Relaxed structures: ZnTe/MgSe on CdSe0.875Te0.125(001)

Each layer is strained to the substrate's lattice, and an alloy is one quasirandom cell.

Bulk MgSe, strained in its (001) plane (MgSe), relaxed in r2SCAN+rVV10:
{"group": "C2", "cell": {"a": 5.577, "b": 6.167, "c": 4.157, "beta": 132.12}, "sites": [["Mg", "2a", 0, 0.1251, 0], ["Se", "2b", 0, 0.8749, 0.5]]}

A superlattice of the two layers (6 Mg, 6 Se, 6 Te and 6 Zn atoms), relaxed in r2SCAN:
24
Lattice="4.3607 0 0 0 4.3607 0 0 0 34.8053" pbc="T T T"
Zn 0 0 0.73
Te 2.18 0 2.224
Zn 2.18 2.18 3.726
Te 0 2.18 5.228
Zn 0 0 6.731
Te 2.18 0 8.232
Zn 2.18 2.18 9.736
Te 0 2.18 11.237
Zn 0 0 12.741
Te 2.18 0 14.241
Zn 2.18 2.18 15.746
Te 0 2.18 17.246
Mg 0 0 18.935
Se 2.181 0 20.332
Mg 2.18 2.181 21.726
Se 0 2.18 23.114
Mg 0 0 24.507
Se 2.18 0 25.896
Mg 2.18 2.181 27.29
Se 0 2.18 28.68
Mg 0 0 30.075
Se 2.18 0 31.465
Mg 2.18 2.181 32.857
Se 0 2.18 34.248
